Relaxed structures: R32 Ni3S2(10-11) on P-42m AgIn5Se8(001)

4 cells of Ni3S2(10-11) on 2 of AgIn5Se8(001), with [10-1-2] along [010]; the film is strained by +2.6% and +1.7% in the plane and −2.0% along its normal. The learned potential PET-MAD placed the film on the substrate, for up to three pairs of terminations. DFT then relaxed up to 6 Å on each side of the interface, with the rest of the substrate held and the rest of the film rigid, and the same atoms of each slab alone.

The interface (4 Ag, 20 In, 36 Ni, 24 S and 32 Se atoms), relaxed in r2SCAN+rVV10:
116
Lattice="0 5.8092 0 -11.6184 0 0 0 0 48" pbc="T T F"
Ag -0.003 0.003 7.43
Se -7.252 1.457 7.568
Se -1.731 1.735 7.627
Se -9.887 4.085 7.626
Se -4.375 4.37 7.563
In -8.605 0.021 9.125
In -5.807 2.91 9.069
In -3.013 5.795 9.122
In -11.617 2.909 9.172
Se -10.284 1.287 10.801
Se -4.516 1.35 10.822
Se -7.105 4.465 10.824
Se -1.339 4.527 10.801
In -8.714 2.905 12.134
In -2.905 2.905 12.134
Se -7.115 1.306 13.441
Se -1.306 1.306 13.441
Se -10.313 4.504 13.441
Se -4.504 4.504 13.441
In -8.714 0 15.122
In -2.905 0 15.122
In -5.809 2.905 15.122
In 0 2.905 15.122
Se -10.017 1.601 16.637
Se -4.208 1.601 16.637
Se -7.41 4.208 16.637
Se -1.601 4.208 16.637
Ag -5.809 0 18.001
Ag 0 0 18.001
Se -7.41 1.601 19.364
Se -1.601 1.601 19.364
Se -10.017 4.208 19.364
Se -4.208 4.208 19.364
In -8.714 0 20.879
In -2.905 0 20.879
In -5.809 2.905 20.879
In 0 2.905 20.879
Se -10.313 1.306 22.56
Se -4.504 1.306 22.56
Se -7.115 4.504 22.56
Se -1.306 4.504 22.56
In -8.714 2.905 23.867
In -2.905 2.905 23.867
Se -7.165 1.246 25.178
Se -10.378 4.422 25.192
Se -1.345 1.332 25.263
Se -4.467 4.49 25.258
In -5.78 2.784 26.848
In -8.877 0.014 26.851
In -0.058 2.876 26.995
In -2.872 5.762 26.986
Se -7.505 4.112 28.286
Se -9.944 1.681 28.477
Se -3.955 1.846 28.485
Se -1.131 4.66 28.512
Ag -5.723 5.783 28.631
Ni -10.582 1.005 30.661
Ni -4.706 1.089 30.718
S -1.071 1.801 30.733
Ni -7.694 3.903 30.689
Ni -1.852 3.919 30.657
S -9.787 4.707 30.746
S -3.967 4.715 30.748
S -6.858 1.801 30.765
Ni -11.222 3.225 31.647
Ni -8.319 0.324 31.653
Ni -2.498 0.327 31.665
Ni -5.42 3.254 31.683
S -9.794 1.755 32.608
S -3.952 1.788 32.646
S -6.884 4.675 32.614
S -1.069 4.665 32.613
Ni -7.642 2.483 32.711
Ni -1.81 2.499 32.692
Ni -10.538 5.395 32.695
Ni -4.721 5.407 32.705
Ni -10.552 1.13 34.604
Ni -4.741 1.132 34.609
Ni -7.646 4.037 34.605
Ni -1.835 4.037 34.603
S -6.884 1.843 34.67
S -1.071 1.845 34.668
S -9.788 4.748 34.666
S -3.979 4.751 34.668
Ni -8.347 0.396 35.618
Ni -2.537 0.396 35.618
Ni -11.251 3.301 35.618
Ni -5.442 3.301 35.618
S -9.784 1.866 36.557
S -3.975 1.866 36.557
Ni -7.643 2.575 36.621
Ni -1.834 2.575 36.621
S -6.88 4.771 36.557
S -1.071 4.771 36.557
Ni -10.548 5.48 36.621
Ni -4.739 5.48 36.621
Ni -10.547 1.239 38.504
Ni -4.737 1.239 38.504
Ni -7.642 4.144 38.504
Ni -1.833 4.144 38.504
S -6.908 1.915 38.596
S -1.099 1.915 38.596
S -9.812 4.819 38.596
S -4.003 4.819 38.596
Ni -8.38 0.436 39.592
Ni -2.571 0.436 39.592
Ni -11.284 3.34 39.592
Ni -5.475 3.34 39.592
Ni -7.82 2.692 40.426
Ni -2.01 2.692 40.426
Ni -10.724 5.597 40.426
Ni -4.915 5.597 40.426
S -9.837 1.832 40.54
S -4.028 1.832 40.54
S -6.933 4.737 40.54
S -1.123 4.737 40.54

The strained slab of R32 Ni3S2(10-11) alone (36 Ni and 24 S atoms), relaxed in r2SCAN+rVV10:
60
Lattice="0 5.8092 0 -11.6184 0 0 0 0 23.04" pbc="T T F"
S -6.936 1.889 6.578
S -1.127 1.889 6.577
S -9.84 4.793 6.578
S -4.031 4.793 6.578
Ni -10.715 1.034 6.706
Ni -4.906 1.034 6.706
Ni -7.811 3.938 6.706
Ni -2.001 3.938 6.706
Ni -8.372 0.379 7.543
Ni -2.563 0.379 7.543
Ni -11.277 3.284 7.543
Ni -5.467 3.284 7.543
S -9.804 1.815 8.529
S -3.995 1.815 8.529
S -6.9 4.72 8.529
S -1.09 4.72 8.529
Ni -7.648 2.485 8.626
Ni -1.839 2.485 8.626
Ni -10.552 5.39 8.626
Ni -4.743 5.39 8.626
Ni -10.548 1.147 10.512
Ni -4.739 1.147 10.512
Ni -7.643 4.051 10.512
Ni -1.834 4.051 10.512
S -6.88 1.857 10.576
S -1.07 1.857 10.576
S -9.784 4.762 10.576
S -3.975 4.762 10.576
Ni -8.344 0.411 11.524
Ni -2.534 0.411 11.524
Ni -11.248 3.316 11.524
Ni -5.439 3.316 11.524
S -9.782 1.881 12.463
S -3.972 1.881 12.463
Ni -7.64 2.59 12.528
Ni -1.831 2.59 12.528
S -6.877 4.785 12.463
S -1.068 4.785 12.463
Ni -10.545 5.494 12.528
Ni -4.736 5.494 12.528
Ni -10.543 1.254 14.411
Ni -4.734 1.254 14.411
Ni -7.639 4.159 14.411
Ni -1.83 4.159 14.411
S -6.905 1.929 14.503
S -1.096 1.929 14.503
S -9.809 4.834 14.503
S -4 4.834 14.503
Ni -8.377 0.45 15.499
Ni -2.568 0.45 15.499
Ni -11.281 3.355 15.499
Ni -5.472 3.355 15.499
Ni -7.817 2.707 16.333
Ni -2.007 2.707 16.333
Ni -10.721 5.612 16.333
Ni -4.912 5.612 16.333
S -9.834 1.847 16.447
S -4.025 1.847 16.447
S -6.93 4.751 16.447
S -1.121 4.751 16.447
